Relaxed point defects in AgVO3 (Cm)

Each is one defect in a periodic cell, named by the atoms that it adds and removes. Nearby atoms may have rearranged, and its site needn't be the most stable one. Unless it was free, the lattice is the bulk crystal's, which may come from another functional.

Rh in place of one V atom (Ag16O48RhV15, charge +3, atomic moments summing to 0.9 μB), loosely relaxed in r2SCAN:
80
Lattice="-9.0528 -5.3292 0.0014 -7.0296 1.7764 -7.7507 2.0232 -7.1055 -7.7521" pbc="T T T"
V -11.141 -8.883 -14.704
O -6.277 -5.469 -13.486
V -7.929 -5.416 -13.246
O -10.499 -8.888 -12.669
O -8.338 -7.124 -12.677
Ag -4.858 -7.176 -12.592
Ag -4.932 -3.533 -12.611
V -10.877 -10.639 -12.126
V -10.778 -7.109 -12.107
O -3.497 -5.234 -11.892
O -12.415 -7.083 -11.803
O -8.022 -8.892 -11.054
O -7.926 -5.373 -10.998
O -5.968 -3.582 -10.665
O -10.171 -10.677 -10.615
V -7.725 -10.643 -10.554
O -6.014 -7.17 -10.621
O -10.034 -7.083 -10.598
O -9.962 -3.568 -10.635
V -7.717 -3.621 -10.56
V -7.743 -7.14 -10.533
Ag -13.8 -7.098 -9.78
Ag -4.768 -5.354 -9.77
Ag -4.79 -8.894 -9.743
O -8.036 -10.646 -8.889
O -8.008 -7.139 -8.856
O -7.958 -3.55 -8.888
O -3.712 -3.558 -8.68
O -3.808 -7.129 -8.642
O -12.835 -5.328 -8.64
Ag -10.517 -3.455 -8.505
Ag -10.48 -7.162 -8.425
Ag -1.439 -5.282 -8.437
Ag -6.982 -5.325 -7.766
Ag -16.065 -3.557 -7.76
Ag -7.011 -1.8 -7.756
Ag -7.139 -8.88 -7.695
O -1.578 -7.133 -7.052
O -1.557 -3.563 -7.092
V -4.078 -7.118 -6.969
V -13.132 -5.338 -6.972
O -10.604 -5.295 -7.03
V -3.989 -3.561 -7.009
O -10.729 -1.783 -6.98
O -5.691 -3.544 -6.889
O -5.783 -0.064 -6.864
O -5.836 -10.636 -6.821
O -5.786 -7.081 -6.83
O -3.788 -8.885 -6.516
O -3.707 -5.333 -6.533
O -12.866 -3.551 -6.532
O -3.686 -1.782 -6.523
O -8.253 -5.191 -5.715
O -8.367 -1.788 -5.695
O -8.256 -8.938 -5.576
V -9.91 -5.259 -5.484
V -10.014 -1.788 -5.43
Rh -1.042 -3.568 -5.307
O -3.188 -3.563 -4.96
Ag -6.921 -7.134 -4.88
O -3.422 -7.119 -4.938
O -10.258 -6.988 -4.931
O -1.216 -5.464 -4.916
O -10.356 -3.556 -4.916
Ag -6.83 -3.534 -4.871
O -3.535 0.015 -4.92
V -3.681 -5.361 -4.399
V -3.694 -1.763 -4.403
O -5.319 -5.292 -4.118
O -5.326 -1.913 -4.091
O -9.975 -5.298 -3.267
O -0.884 -3.565 -3.316
O -8.008 -7.077 -2.931
O -8.031 -3.52 -2.873
O -2.931 -1.776 -2.898
V -0.688 -1.714 -2.815
Ag -6.755 -5.334 -2.059
O -0.942 -1.782 -1.147
O -5.858 -3.543 -0.876
Ag -3.465 -1.841 -0.751

P in place of one O atom (Ag16O47PV16, charge -1), loosely relaxed in r2SCAN:
80
Lattice="-9.0528 -5.3292 0.0014 -7.0296 1.7764 -7.7507 2.0232 -7.1055 -7.7521" pbc="T T T"
V -10.931 -8.873 -14.772
O -12.586 -8.881 -14.534
O -6.35 -5.357 -13.339
V -8.001 -5.331 -13.11
Ag -13.954 -8.877 -12.672
O -10.429 -8.88 -12.715
O -8.339 -7.105 -12.65
Ag -4.854 -7.105 -12.646
V -10.805 -10.665 -12.23
V -10.785 -7.114 -12.173
O -12.443 -7.124 -11.928
O -3.41 -5.33 -11.942
O -8.001 -8.872 -11.073
O -8.051 -5.32 -11.037
O -10.068 -10.669 -10.747
O -10.106 -7.126 -10.642
V -7.775 -7.107 -10.558
O -6.064 -7.084 -10.603
O -10.121 -3.546 -10.613
O -6.097 -3.535 -10.625
V -7.803 -3.548 -10.537
Ag -13.765 -7.122 -9.858
Ag -4.743 -5.318 -9.883
Ag -4.756 -8.87 -9.8
O -8.076 -7.039 -8.896
O -8.072 -3.55 -8.861
O -3.664 -7.048 -8.694
O -12.722 -5.351 -8.726
O -3.701 -3.593 -8.712
P -8.117 -10.65 -8.471
Ag -10.467 -7.208 -8.452
Ag -1.502 -5.331 -8.456
Ag -10.543 -3.568 -8.432
Ag -7.011 -5.329 -7.753
Ag -7.012 -1.781 -7.753
Ag -6.924 -8.796 -7.665
Ag -6.937 1.697 -7.682
V -13.021 -5.343 -7.057
V -3.96 -7.097 -7.027
O -10.672 -5.393 -6.981
O -5.71 -3.562 -6.968
V -3.997 -3.561 -7.039
O -10.661 -1.746 -6.98
O -5.682 0.003 -6.976
O -5.678 -7.103 -6.946
O -1.67 -7.118 -6.914
O -1.711 -3.527 -6.915
O -3.66 -8.849 -6.563
O -12.685 -3.579 -6.596
O -3.744 -1.788 -6.581
O -3.725 -5.323 -6.537
O -8.337 -5.4 -5.68
O -8.336 -1.728 -5.669
O -8.397 -8.845 -5.597
V -9.985 -5.352 -5.416
V -0.992 -3.55 -5.364
V -9.986 -1.767 -5.405
O -10.289 -3.563 -4.985
Ag -6.858 -3.555 -4.956
O -3.453 -0.014 -4.981
O -10.388 -7.109 -4.892
Ag -6.867 -7.113 -4.876
O -3.455 -7.099 -4.915
O -1.334 -5.328 -4.895
O -3.493 -3.549 -4.92
V -3.782 -5.33 -4.39
V -3.787 -1.768 -4.409
O -5.444 -1.744 -4.158
O -5.437 -5.349 -4.139
O -10.031 -5.347 -3.323
O -1.042 -3.558 -3.292
O -8.004 -3.559 -2.974
O -8.092 -7.138 -2.858
V -9.713 -3.559 -2.875
O -3.106 -1.744 -2.884
V -0.748 -1.779 -2.812
Ag -6.792 -5.329 -2.041
O -1.054 -1.845 -1.15
O -5.729 -3.536 -0.966
Ag -3.45 -1.695 -0.691

P in place of one O atom (Ag16O47PV16, charge +1), loosely relaxed in r2SCAN:
80
Lattice="-9.0528 -5.3292 0.0014 -7.0296 1.7764 -7.7507 2.0232 -7.1055 -7.7521" pbc="T T T"
V -10.974 -8.853 -14.801
O -6.293 -5.331 -13.284
V -7.952 -5.319 -13.126
O -10.41 -8.877 -12.748
O -8.283 -7.113 -12.719
Ag -13.882 -8.871 -12.598
Ag -4.854 -7.168 -12.601
V -10.807 -10.66 -12.285
V -10.746 -7.094 -12.2
O -3.388 -5.311 -11.98
O -12.394 -7.102 -11.93
O -8.028 -8.88 -11.092
O -7.998 -5.337 -11.041
V -8.139 -10.652 -10.754
O -10.086 -10.654 -10.696
O -10.038 -7.125 -10.68
O -6.042 -7.172 -10.603
V -7.761 -7.096 -10.555
O -6.053 -3.555 -10.567
O -10.084 -3.531 -10.65
V -7.758 -3.548 -10.531
Ag -13.754 -7.099 -9.864
Ag -4.726 -5.34 -9.858
Ag -4.759 -8.928 -9.845
O -6.662 -10.665 -9.686
O -8.052 -7.05 -8.893
O -8.077 -3.562 -8.867
O -3.657 -7.056 -8.71
O -12.75 -5.346 -8.702
O -3.63 -3.562 -8.719
P -7.848 -10.667 -8.465
Ag -10.506 -7.166 -8.499
Ag -1.381 -5.324 -8.452
Ag -10.527 -3.602 -8.479
Ag -7.018 -5.307 -7.74
Ag -7.044 -1.823 -7.745
Ag -7.007 -8.668 -7.535
Ag -7.019 1.558 -7.524
V -3.977 -3.563 -7.062
V -3.946 -7.076 -7.045
O -1.556 -7.061 -6.965
V -13.047 -5.369 -7.043
O -10.614 -5.374 -7.014
O -5.67 -3.564 -7.003
O -1.495 -3.577 -6.975
O -10.63 -1.761 -7.049
O -5.655 -7.04 -6.921
O -5.702 -0.094 -6.918
O -5.601 -10.605 -6.829
O -3.639 -8.842 -6.598
O -3.65 -5.312 -6.568
O -12.759 -3.573 -6.579
O -3.668 -1.795 -6.581
O -8.307 -5.231 -5.619
O -8.346 -1.891 -5.624
O -8.284 -8.882 -5.512
V -10.01 -1.767 -5.468
V -9.969 -5.354 -5.446
V -0.896 -3.559 -5.382
O -3.405 -7.086 -4.952
O -10.459 -3.564 -5
O -3.391 -3.548 -4.968
O -3.465 -0.02 -4.978
O -10.281 -7.106 -4.947
O -1.259 -5.324 -4.887
Ag -6.825 -7.069 -4.837
Ag -6.878 -3.563 -4.804
V -3.735 -5.311 -4.424
V -3.769 -1.799 -4.438
O -5.401 -5.272 -4.179
O -5.43 -1.858 -4.171
O -10.056 -5.336 -3.348
O -0.965 -3.546 -3.279
O -3.053 -1.764 -2.929
O -8.061 -7.038 -2.843
V -0.72 -1.783 -2.808
Ag -6.773 -5.267 -2.116
O -1.036 -1.832 -1.15
O -5.775 -3.551 -1.003
Ag -3.449 -1.676 -0.732

P in place of one O atom (Ag16O47PV16, charge +3, atomic moments summing to 1.9 μB), loosely relaxed in r2SCAN:
80
Lattice="-9.0528 -5.3292 0.0014 -7.0296 1.7764 -7.7507 2.0232 -7.1055 -7.7521" pbc="T T T"
Ag -5.571 -5.737 -15.259
V -10.639 -8.858 -15.015
V -7.966 -8.836 -13.185
O -6.312 -5.208 -13.245
V -7.996 -5.279 -13.146
O -10.368 -8.9 -12.677
O -8.283 -7.079 -12.739
Ag -4.851 -7.143 -12.592
Ag -4.838 -3.528 -12.478
V -10.841 -10.623 -12.375
V -10.76 -7.099 -12.217
O -3.383 -5.231 -11.967
O -12.408 -7.138 -11.947
O -7.968 -8.866 -11.157
O -8.057 -5.322 -11.064
V -8.314 -10.662 -10.813
O -10.055 -7.122 -10.695
O -6.06 -7.116 -10.65
O -10.112 -3.522 -10.655
O -10.036 -10.683 -10.599
V -7.766 -7.068 -10.599
V -7.815 -3.56 -10.48
O -6.113 -3.581 -10.466
Ag -4.7 -8.894 -9.957
Ag -13.762 -7.125 -9.827
Ag -4.744 -5.33 -9.822
O -6.788 -10.599 -9.49
O -8.086 -6.982 -8.938
O -8.099 -0.147 -8.916
O -8.147 -3.586 -8.827
O -3.708 -7.09 -8.722
O -12.79 -5.312 -8.656
O -3.605 -3.528 -8.722
Ag -10.627 -7.027 -8.547
Ag -1.614 -5.288 -8.491
Ag -10.549 -3.887 -8.548
P -6.948 -10.628 -7.957
Ag -6.975 -5.277 -7.756
Ag -7.034 -1.864 -7.757
Ag -7.591 -8.408 -7.44
O -5.638 -10.614 -7.192
V -4.026 -7.102 -7.054
V -3.969 -3.555 -7.061
O -1.535 -7.061 -7.001
V -13.146 -5.363 -7.006
O -5.656 -3.545 -7.008
O -1.494 -3.539 -6.995
O -10.733 -1.794 -7.019
O -5.717 -7.054 -6.933
O -10.576 -5.378 -6.919
O -5.785 -0.074 -6.898
O -3.695 -8.876 -6.62
O -3.668 -5.322 -6.617
O -12.836 -3.556 -6.555
O -3.684 -1.763 -6.555
O -8.356 -1.827 -5.711
O -8.19 -5.302 -5.628
O -8.327 -9.019 -5.466
V -9.847 -5.39 -5.395
V -0.961 -3.587 -5.384
O -3.424 -7.105 -4.993
O -3.346 -3.535 -5.002
O -10.222 -7.126 -4.917
O -1.393 -5.327 -4.916
O -10.36 -3.582 -4.937
Ag -6.876 -3.544 -4.851
O -3.532 0.02 -4.936
Ag -6.783 -7.107 -4.81
V -3.703 -5.312 -4.457
V -3.774 -1.797 -4.451
O -5.369 -5.254 -4.252
O -5.428 -1.889 -4.179
O -9.93 -5.346 -3.336
O -1.002 -3.576 -3.28
O -3.03 -1.744 -2.955
O -8.046 -7.134 -2.833
V -0.693 -1.825 -2.822
Ag -6.63 -5.338 -2.268
O -5.615 -3.573 -1.183
Ag -3.534 -1.611 -0.811

P in place of one O atom (Ag16O47PV16, atomic moments summing to 0.7 μB), loosely relaxed in r2SCAN:
80
Lattice="-9.0528 -5.3292 0.0014 -7.0296 1.7764 -7.7507 2.0232 -7.1055 -7.7521" pbc="T T T"
V -10.976 -8.879 -14.772
O -12.658 -8.881 -14.595
O -6.333 -5.333 -13.352
V -7.986 -5.322 -13.129
O -10.44 -8.883 -12.707
O -8.33 -7.097 -12.681
Ag -13.923 -8.88 -12.635
Ag -4.849 -7.109 -12.636
V -10.782 -10.662 -12.193
V -10.785 -7.109 -12.168
O -12.439 -7.119 -11.912
O -3.376 -5.331 -11.911
O -7.997 -8.861 -11.089
O -8.035 -5.324 -11.046
O -10.048 -10.66 -10.679
O -10.09 -7.117 -10.645
V -7.761 -7.1 -10.565
O -6.05 -7.095 -10.616
O -10.113 -3.546 -10.626
O -6.086 -3.539 -10.614
V -7.793 -3.548 -10.538
Ag -4.76 -5.32 -9.867
Ag -4.716 -8.859 -9.802
Ag -13.761 -7.122 -9.842
O -8.055 -7.066 -8.898
O -8.07 -3.555 -8.866
O -3.672 -7.047 -8.69
O -12.748 -5.337 -8.707
O -3.697 -3.6 -8.701
P -8.167 -10.661 -8.494
Ag -10.47 -7.188 -8.453
Ag -1.557 -5.326 -8.492
Ag -10.536 -3.573 -8.447
Ag -7.022 -1.782 -7.755
Ag -6.969 -8.807 -7.673
Ag -7.023 -5.326 -7.748
Ag -6.965 1.697 -7.679
V -3.982 -7.101 -7.022
O -10.675 -5.371 -6.986
V -13.041 -5.342 -7.039
O -5.719 -3.552 -6.962
V -4.014 -3.559 -7.03
O -10.673 -1.763 -6.987
O -5.697 -7.112 -6.948
O -1.65 -7.097 -6.94
O -1.67 -3.555 -6.94
O -5.701 0.002 -6.947
O -3.686 -8.863 -6.567
O -12.727 -3.57 -6.571
O -3.736 -1.783 -6.576
O -3.737 -5.326 -6.543
O -8.337 -5.363 -5.676
O -8.338 -1.758 -5.674
O -8.369 -8.869 -5.607
V -9.988 -5.359 -5.426
V -0.967 -3.557 -5.381
V -9.99 -1.755 -5.423
O -10.322 -3.559 -4.954
O -3.44 -0.007 -4.962
O -10.366 -7.117 -4.92
Ag -6.864 -7.106 -4.878
O -3.454 -7.1 -4.932
O -1.32 -5.328 -4.902
Ag -6.863 -3.554 -4.906
O -3.475 -3.549 -4.936
V -3.778 -5.328 -4.399
V -3.777 -1.774 -4.408
O -5.435 -1.764 -4.153
O -5.435 -5.33 -4.145
O -10.024 -5.357 -3.337
O -1.021 -3.557 -3.296
V -9.739 -3.555 -2.951
O -8.075 -7.13 -2.868
O -8.047 -3.559 -2.871
O -3.087 -1.759 -2.887
V -0.728 -1.785 -2.818
Ag -6.758 -5.337 -2.05
O -1.026 -1.816 -1.151
O -5.735 -3.545 -0.953
Ag -3.437 -1.712 -0.69

P in place of one O atom (Ag16O47PV16, charge +2, atomic moments summing to 2.8 μB), loosely relaxed in r2SCAN:
80
Lattice="-9.0528 -5.3292 0.0014 -7.0296 1.7764 -7.7507 2.0232 -7.1055 -7.7521" pbc="T T T"
Ag -5.538 -5.743 -15.25
V -10.602 -8.863 -14.973
V -7.97 -8.838 -13.171
V -7.993 -5.28 -13.15
O -6.309 -5.212 -13.246
O -10.354 -8.845 -12.743
O -8.272 -7.067 -12.742
Ag -4.865 -7.153 -12.571
Ag -4.839 -3.523 -12.483
V -10.899 -10.633 -12.361
V -10.751 -7.119 -12.23
O -12.405 -7.126 -11.955
O -3.45 -5.268 -11.933
O -7.959 -8.846 -11.158
O -8.051 -5.312 -11.062
V -8.318 -10.653 -10.8
O -10.049 -7.107 -10.703
O -10.106 -3.517 -10.669
O -10.012 -10.658 -10.569
V -7.785 -7.063 -10.59
O -6.076 -7.109 -10.61
V -7.817 -3.55 -10.484
O -6.116 -3.563 -10.462
Ag -4.682 -8.897 -9.951
Ag -13.749 -7.116 -9.83
Ag -4.763 -5.324 -9.82
O -6.786 -10.602 -9.476
O -8.124 -6.975 -8.928
O -8.107 -0.145 -8.911
O -8.158 -3.578 -8.83
O -3.698 -7.076 -8.733
O -3.611 -3.537 -8.728
Ag -10.65 -7.049 -8.557
O -12.768 -5.32 -8.646
Ag -10.563 -3.932 -8.581
Ag -1.612 -5.29 -8.489
P -6.932 -10.629 -7.941
Ag -7 -5.277 -7.752
Ag -7.038 -1.866 -7.754
Ag -7.579 -8.41 -7.45
O -5.628 -10.606 -7.174
V -4.025 -7.098 -7.066
V -3.979 -3.556 -7.066
O -1.52 -7.053 -7.009
V -13.144 -5.36 -6.99
O -5.668 -3.556 -7.011
O -1.482 -3.54 -7
O -10.718 -1.792 -7.027
O -5.72 -7.049 -6.949
O -10.562 -5.384 -6.925
O -5.787 -0.085 -6.902
O -3.688 -8.85 -6.661
O -3.665 -5.32 -6.619
O -12.843 -3.561 -6.566
O -3.69 -1.786 -6.583
O -8.356 -1.824 -5.697
O -8.201 -5.301 -5.605
O -8.321 -9.001 -5.465
V -9.865 -5.384 -5.387
V -0.958 -3.581 -5.386
O -3.409 -7.102 -5.011
O -3.34 -3.541 -5.017
O -3.506 -0.034 -4.979
O -10.223 -7.127 -4.919
O -1.378 -5.322 -4.918
O -10.357 -3.58 -4.931
Ag -6.785 -7.106 -4.81
Ag -6.878 -3.549 -4.841
V -3.698 -5.318 -4.473
V -3.77 -1.793 -4.456
O -5.365 -5.263 -4.258
O -5.43 -1.894 -4.183
O -9.939 -5.357 -3.326
O -1 -3.569 -3.283
O -3.031 -1.763 -2.955
O -8.046 -7.128 -2.821
V -0.698 -1.812 -2.818
Ag -6.621 -5.341 -2.253
O -5.616 -3.592 -1.151
Ag -3.536 -1.61 -0.816

Mn in place of one V atom (Ag16MnO48V15, charge +2, atomic moments summing to 2 μB), loosely relaxed in r2SCAN:
80
Lattice="-9.0528 -5.3292 0.0014 -7.0296 1.7764 -7.7507 2.0232 -7.1055 -7.7521" pbc="T T T"
V -11.09 -8.89 -14.691
O -6.308 -5.313 -13.505
V -7.952 -5.321 -13.201
O -8.284 -7.092 -12.7
Ag -13.909 -8.891 -12.615
O -10.444 -8.885 -12.639
Ag -4.841 -7.072 -12.6
V -10.74 -10.66 -12.106
V -10.78 -7.108 -12.107
O -12.426 -7.134 -11.806
O -3.307 -5.319 -11.734
O -7.942 -8.84 -11.067
O -7.981 -5.326 -11.084
Mn -7.833 -10.658 -10.696
O -6.015 -3.545 -10.692
O -9.884 -10.666 -10.617
O -10.028 -7.085 -10.607
V -7.722 -7.096 -10.567
O -5.994 -7.068 -10.643
O -10.066 -3.553 -10.634
V -7.732 -3.548 -10.597
Ag -4.854 -8.947 -9.787
Ag -13.775 -7.096 -9.769
Ag -4.748 -5.333 -9.759
O -7.826 -10.672 -8.887
O -7.989 -7.112 -8.884
O -7.989 -3.544 -8.921
O -3.805 -7.214 -8.662
O -12.848 -5.236 -8.628
O -3.846 -3.561 -8.635
Ag -10.521 -7.042 -8.451
Ag -10.498 -3.523 -8.464
Ag -1.285 -5.323 -8.434
Ag -7.031 -8.913 -7.849
Ag -7.004 -5.338 -7.789
Ag -7.005 -1.767 -7.789
V -4.073 -7.137 -6.988
O -1.668 -7.097 -6.988
V -13.131 -5.315 -6.959
O -10.693 -5.308 -6.958
V -4.09 -3.564 -6.961
O -1.694 -3.555 -6.999
O -10.68 -1.787 -6.968
O -5.791 -7.196 -6.885
O -5.797 0.08 -6.863
O -5.78 -10.673 -6.822
O -5.821 -3.554 -6.809
O -3.817 -5.352 -6.553
O -3.747 -8.906 -6.506
O -12.8 -3.544 -6.454
O -3.806 -1.762 -6.545
O -8.36 -8.892 -5.763
O -8.299 -5.36 -5.724
O -8.302 -1.737 -5.723
V -0.948 -3.558 -5.461
V -9.948 -5.351 -5.427
V -9.949 -1.749 -5.429
O -10.32 -7.114 -4.958
Ag -6.876 -7.144 -4.879
O -3.484 -7.11 -4.928
O -1.277 -5.331 -4.95
O -10.237 -3.551 -4.915
Ag -6.923 -3.553 -4.883
O -3.48 -3.559 -4.943
O -3.46 -0.006 -4.909
V -3.79 -5.339 -4.38
V -3.783 -1.786 -4.372
O -5.438 -5.332 -4.083
O -5.432 -1.792 -4.073
O -9.974 -5.372 -3.327
O -0.968 -3.553 -3.339
O -8.004 -3.543 -3.023
O -8.021 -7.146 -2.908
O -3.029 -1.795 -2.877
V -0.689 -1.786 -2.833
Ag -6.859 -5.284 -2.049
O -0.96 -1.765 -1.147
O -5.831 -3.568 -0.866
Ag -3.482 -1.766 -0.71
Ag -9.026 -5.313 -0.115

Mn in place of one V atom (Ag16MnO48V15, atomic moments summing to 3.8 μB), loosely relaxed in r2SCAN:
80
Lattice="-9.0528 -5.3292 0.0014 -7.0296 1.7764 -7.7507 2.0232 -7.1055 -7.7521" pbc="T T T"
V -11.016 -8.882 -14.728
O -6.297 -5.308 -13.421
V -7.949 -5.32 -13.164
O -10.441 -8.879 -12.667
O -8.293 -7.089 -12.686
Ag -13.895 -8.89 -12.605
Ag -4.838 -7.067 -12.61
V -10.746 -10.661 -12.154
V -10.782 -7.097 -12.146
O -12.434 -7.118 -11.878
O -3.319 -5.321 -11.807
O -7.987 -8.834 -11.053
O -8.025 -5.318 -11.06
Mn -7.901 -10.665 -10.673
O -9.943 -10.664 -10.643
O -10.082 -7.081 -10.625
O -6.035 -7.051 -10.606
V -7.762 -3.552 -10.555
O -10.128 -3.541 -10.645
O -6.057 -3.546 -10.622
V -7.746 -7.096 -10.535
Ag -4.838 -8.952 -9.806
Ag -13.766 -7.09 -9.798
Ag -4.723 -5.333 -9.793
O -7.991 -10.672 -8.876
O -8.037 -7.095 -8.866
O -8.056 -3.548 -8.886
O -3.734 -7.19 -8.695
O -12.782 -5.24 -8.666
O -3.768 -3.548 -8.678
Ag -10.537 -3.564 -8.456
Ag -10.516 -7.088 -8.444
Ag -1.237 -5.316 -8.423
Ag -6.995 -8.946 -7.808
Ag -7.031 -5.336 -7.752
Ag -7.035 -1.762 -7.75
V -4.04 -7.126 -7.032
O -1.602 -7.087 -6.978
V -13.091 -5.316 -7.001
V -4.064 -3.56 -7.009
O -1.63 -3.561 -6.982
O -5.686 -10.666 -6.866
O -5.743 -7.166 -6.947
O -10.655 -5.332 -6.948
O -5.772 -3.55 -6.888
O -10.641 -1.788 -6.945
O -5.744 0.063 -6.922
O -3.77 -5.341 -6.587
O -3.766 -1.765 -6.575
O -3.698 -8.884 -6.536
O -12.751 -3.556 -6.481
O -8.339 -8.899 -5.687
O -8.302 -5.372 -5.666
O -8.294 -1.746 -5.656
V -9.953 -5.359 -5.395
V -0.934 -3.561 -5.42
V -9.946 -1.754 -5.389
O -3.482 -3.556 -4.968
O -10.329 -7.125 -4.938
Ag -6.875 -7.14 -4.876
O -3.47 -7.099 -4.949
O -1.29 -5.329 -4.929
O -10.262 -3.557 -4.917
Ag -6.935 -3.554 -4.857
O -3.449 -0.01 -4.929
V -3.797 -5.331 -4.413
V -3.788 -1.785 -4.407
O -5.451 -5.329 -4.152
O -5.442 -1.776 -4.141
O -10.025 -5.386 -3.312
O -1.002 -3.56 -3.314
O -8.098 -3.566 -2.929
O -3.086 -1.802 -2.891
O -8.065 -7.152 -2.848
V -0.723 -1.789 -2.789
Ag -6.869 -5.274 -2.048
O -1.024 -1.782 -1.12
O -5.718 -3.581 -0.893
Ag -3.502 -1.776 -0.701
Ag -9.016 -5.278 -0.057

Mn in place of one V atom (Ag16MnO48V15, charge -2, atomic moments summing to 3.8 μB), loosely relaxed in r2SCAN:
80
Lattice="-9.0528 -5.3292 0.0014 -7.0296 1.7764 -7.7507 2.0232 -7.1055 -7.7521" pbc="T T T"
V -11.009 -8.878 -14.734
O -6.322 -5.322 -13.415
V -7.975 -5.326 -13.154
V -7.928 -8.863 -13.119
O -10.447 -8.875 -12.66
O -8.322 -7.092 -12.681
Ag -13.905 -8.894 -12.629
Ag -4.835 -7.063 -12.624
V -10.781 -7.098 -12.151
V -10.742 -10.661 -12.147
O -12.438 -7.108 -11.897
O -3.329 -5.327 -11.822
O -8.056 -5.315 -11.078
O -7.991 -8.817 -11.045
O -9.962 -10.657 -10.644
Mn -7.855 -10.669 -10.613
O -10.1 -7.077 -10.621
O -6.038 -7.025 -10.615
V -7.78 -3.557 -10.555
O -6.068 -3.551 -10.647
O -10.117 -3.544 -10.644
V -7.753 -7.095 -10.53
Ag -4.838 -8.938 -9.833
Ag -13.775 -7.098 -9.799
Ag -4.723 -5.319 -9.795
O -8.064 -3.551 -8.872
O -8.068 -0.052 -8.855
O -7.977 -10.67 -8.832
O -8.062 -7.063 -8.848
O -3.728 -7.183 -8.71
O -12.755 -5.251 -8.686
O -3.748 -3.534 -8.702
Ag -10.545 -3.548 -8.455
Ag -10.513 -7.092 -8.432
Ag -1.211 -5.323 -8.367
Ag -7.021 -8.916 -7.803
Ag -7.022 -5.323 -7.749
Ag -7.017 -1.776 -7.744
O -5.726 -7.149 -6.955
V -4.021 -7.12 -7.045
O -1.633 -7.115 -6.971
V -13.063 -5.304 -7.014
O -1.666 -3.553 -6.969
V -4.031 -3.55 -7.02
O -5.675 -10.665 -6.869
O -10.672 -5.319 -6.942
O -5.741 -3.55 -6.897
O -10.653 -1.791 -6.928
O -5.719 0.048 -6.934
O -3.749 -5.343 -6.582
O -3.738 -1.76 -6.563
O -3.701 -8.88 -6.536
O -12.743 -3.551 -6.489
O -8.36 -8.89 -5.683
O -8.325 -5.401 -5.669
O -8.308 -1.714 -5.656
V -9.969 -5.352 -5.38
V -0.955 -3.557 -5.407
O -3.487 -3.559 -4.96
O -10.36 -7.124 -4.946
Ag -6.878 -7.136 -4.891
O -3.455 -7.105 -4.947
O -1.313 -5.332 -4.945
O -10.253 -3.556 -4.907
Ag -6.905 -3.557 -4.862
O -3.428 -0.001 -4.925
V -3.779 -5.338 -4.422
V -3.77 -1.778 -4.417
O -5.43 -5.36 -4.159
O -5.421 -1.744 -4.153
O -10.026 -5.405 -3.306
O -1.029 -3.569 -3.339
O -8.066 -7.185 -2.864
O -8.077 -3.561 -2.916
O -3.079 -1.802 -2.891
V -0.729 -1.798 -2.785
Ag -6.858 -5.289 -2.075
O -5.701 -3.567 -0.897
Ag -3.492 -1.801 -0.697
Ag -9.042 -5.312 -0.05

Mn in place of one V atom (Ag16MnO48V15, charge -1, atomic moments summing to 2.9 μB), loosely relaxed in r2SCAN:
80
Lattice="-9.0528 -5.3292 0.0014 -7.0296 1.7764 -7.7507 2.0232 -7.1055 -7.7521" pbc="T T T"
V -11.016 -8.881 -14.743
O -6.313 -5.325 -13.406
V -7.966 -5.328 -13.154
O -10.449 -8.877 -12.67
O -8.314 -7.092 -12.673
Ag -13.901 -8.892 -12.623
Ag -4.839 -7.074 -12.616
V -10.749 -10.66 -12.156
V -10.783 -7.099 -12.153
O -12.438 -7.111 -11.892
O -3.335 -5.324 -11.831
O -8.039 -5.315 -11.056
O -7.993 -8.83 -11.048
O -9.971 -10.659 -10.654
Mn -7.861 -10.661 -10.633
O -10.095 -7.079 -10.625
O -6.047 -7.04 -10.602
V -7.77 -3.554 -10.551
O -6.064 -3.552 -10.627
O -10.116 -3.545 -10.638
V -7.756 -7.098 -10.531
Ag -4.838 -8.94 -9.833
Ag -13.767 -7.095 -9.81
Ag -4.709 -5.326 -9.802
O -7.988 -10.665 -8.864
O -8.051 -7.077 -8.861
O -8.053 -3.553 -8.878
O -8.059 -0.032 -8.866
O -3.729 -7.17 -8.7
O -12.77 -5.265 -8.676
O -3.742 -3.535 -8.691
Ag -10.546 -3.56 -8.451
Ag -10.518 -7.094 -8.441
Ag -1.237 -5.331 -8.39
Ag -7.027 -8.926 -7.796
Ag -7.024 -5.328 -7.738
Ag -7.027 -1.773 -7.735
O -5.731 -7.142 -6.951
V -4.027 -7.121 -7.036
O -1.618 -7.109 -6.967
V -13.074 -5.315 -7.009
V -4.031 -3.556 -7.018
O -1.64 -3.554 -6.968
O -5.681 -10.665 -6.877
O -10.663 -5.332 -6.946
O -5.736 -3.55 -6.911
O -10.656 -1.784 -6.941
O -5.725 0.04 -6.933
O -3.747 -5.337 -6.58
O -3.743 -1.768 -6.567
O -3.703 -8.879 -6.539
O -12.748 -3.556 -6.502
O -8.348 -8.889 -5.67
O -8.317 -5.393 -5.668
O -8.311 -1.72 -5.664
V -9.962 -5.352 -5.386
V -0.944 -3.559 -5.407
V -9.956 -1.76 -5.381
O -3.476 -3.556 -4.958
O -10.346 -7.124 -4.928
Ag -6.876 -7.132 -4.881
O -3.457 -7.101 -4.947
O -1.297 -5.331 -4.928
O -10.263 -3.556 -4.921
Ag -6.902 -3.552 -4.87
O -3.437 -0.005 -4.932
V -3.78 -5.334 -4.413
V -3.77 -1.779 -4.409
O -5.43 -5.351 -4.152
O -5.42 -1.755 -4.146
O -10.022 -5.386 -3.303
O -1.011 -3.568 -3.31
O -8.075 -7.17 -2.851
O -8.1 -3.556 -2.933
O -3.075 -1.798 -2.886
V -0.733 -1.787 -2.784
Ag -6.861 -5.282 -2.082
O -5.717 -3.567 -0.907
Ag -3.511 -1.791 -0.702
Ag -9.051 -5.297 -0.044
